Relaxed structures from a DFT study of CHNCH adsorbed on Al/Ir-terminated IrAl(110)

They can include metastable forms and reference structures, such as a clean host or a free molecule. Learned potentials proposed many of the starting structures, and made any amorphous part.

A slab (Al32C2H2Ir32N), relaxed in rev-vdW-DF2 with the first 32 atoms held:
69
Lattice="10.4141 0 0 -3.4714 9.8185 0 0 0 22.5" pbc="T T F"
Ir 0.868 1.227 6
Al 3.471 1.227 6
Ir 6.075 1.227 6
Al 8.678 1.227 6
Al 0 3.682 6
Ir 2.603 3.682 6
Al 5.207 3.682 6
Ir 7.81 3.682 6
Ir -0.868 6.136 6
Al 1.736 6.136 6
Ir 4.339 6.136 6
Al 6.943 6.136 6
Al -1.736 8.591 6
Ir 0.868 8.591 6
Al 3.471 8.591 6
Ir 6.075 8.591 6
Al 0 0 8.126
Ir 2.603 0 8.126
Al 5.207 0 8.126
Ir 7.81 0 8.126
Ir -0.868 2.455 8.126
Al 1.736 2.455 8.126
Ir 4.339 2.455 8.126
Al 6.943 2.455 8.126
Al -1.736 4.909 8.126
Ir 0.868 4.909 8.126
Al 3.471 4.909 8.126
Ir 6.075 4.909 8.126
Ir -2.603 7.364 8.126
Al 0 7.364 8.126
Ir 2.603 7.364 8.126
Al 5.207 7.364 8.126
Ir 6.107 1.195 10.213
Ir 0.836 1.259 10.213
Ir 2.604 3.685 10.197
Ir 7.852 3.662 10.213
Ir -0.865 6.138 10.196
Ir 4.336 6.135 10.197
Ir 0.868 8.588 10.196
Ir 6.034 8.611 10.213
Al 3.471 1.227 10.257
Al 8.678 1.227 10.322
Al 0.015 3.702 10.298
Al 5.216 3.676 10.276
Al 1.736 6.136 10.259
Al 6.943 6.137 10.257
Al -1.744 8.597 10.276
Al 3.457 8.57 10.298
Ir 2.614 0.022 12.269
Ir 4.328 2.433 12.269
Ir 0.895 4.947 12.288
Ir 6.092 4.927 12.269
Ir 2.576 7.326 12.288
Ir 7.793 7.346 12.269
Ir 7.828 0.025 12.44
Ir 9.528 2.429 12.44
Al 1.739 2.475 12.495
Al 6.893 2.489 12.461
Al -1.718 4.919 12.494
Al 3.498 4.89 12.534
Al -0.026 7.383 12.534
Al 5.189 7.354 12.495
Al -3.422 9.784 12.461
Al 1.732 9.798 12.495
C 8.004 0.277 14.411
C 9.347 2.182 14.411
N 8.674 1.231 15.057
H -0.568 2.893 15.085
H 4.033 9.385 15.086

A slab (Al32C2H2Ir32N), relaxed in rev-vdW-DF2 with the first 32 atoms held:
69
Lattice="10.4141 0 0 -3.4714 9.8185 0 0 0 22.5" pbc="T T F"
Ir 0.868 1.227 6
Al 3.471 1.227 6
Ir 6.075 1.227 6
Al 8.678 1.227 6
Al 0 3.682 6
Ir 2.603 3.682 6
Al 5.207 3.682 6
Ir 7.81 3.682 6
Ir -0.868 6.136 6
Al 1.736 6.136 6
Ir 4.339 6.136 6
Al 6.943 6.136 6
Al -1.736 8.591 6
Ir 0.868 8.591 6
Al 3.471 8.591 6
Ir 6.075 8.591 6
Al 0 0 8.126
Ir 2.603 0 8.126
Al 5.207 0 8.126
Ir 7.81 0 8.126
Ir -0.868 2.455 8.126
Al 1.736 2.455 8.126
Ir 4.339 2.455 8.126
Al 6.943 2.455 8.126
Al -1.736 4.909 8.126
Ir 0.868 4.909 8.126
Al 3.471 4.909 8.126
Ir 6.075 4.909 8.126
Ir -2.603 7.364 8.126
Al 0 7.364 8.126
Ir 2.603 7.364 8.126
Al 5.207 7.364 8.126
Ir 0.868 1.228 10.226
Ir 6.075 1.227 10.205
Ir 7.858 3.644 10.224
Ir 2.61 3.692 10.186
Ir -0.868 6.137 10.203
Ir 4.339 6.137 10.191
Ir 0.821 8.629 10.224
Ir 6.068 8.581 10.186
Al 3.476 1.237 10.296
Al 8.673 1.218 10.296
Al 0.004 3.687 10.301
Al 5.226 3.687 10.263
Al 6.942 6.114 10.258
Al 1.736 6.159 10.258
Al -1.739 8.587 10.302
Al 3.452 8.586 10.263
Ir 4.378 2.493 12.28
Ir 6.082 4.906 12.274
Ir 0.897 4.967 12.275
Ir 7.781 7.307 12.274
Ir 2.597 7.367 12.275
Ir 4.301 9.78 12.28
Ir 2.584 0.004 12.426
Ir -0.848 2.451 12.427
Al 1.819 2.536 12.372
Al 6.859 9.737 12.371
Al 6.966 2.459 12.53
Al 8.682 4.895 12.515
Al -0.003 7.378 12.515
Al 1.713 9.814 12.531
Al 3.5 4.946 12.559
Al 5.178 7.327 12.559
C 1.576 0.227 14.192
C 0.159 2.225 14.194
N 0.867 1.226 14.668
H 0.13 3.088 14.873
H -1.868 9.18 14.869
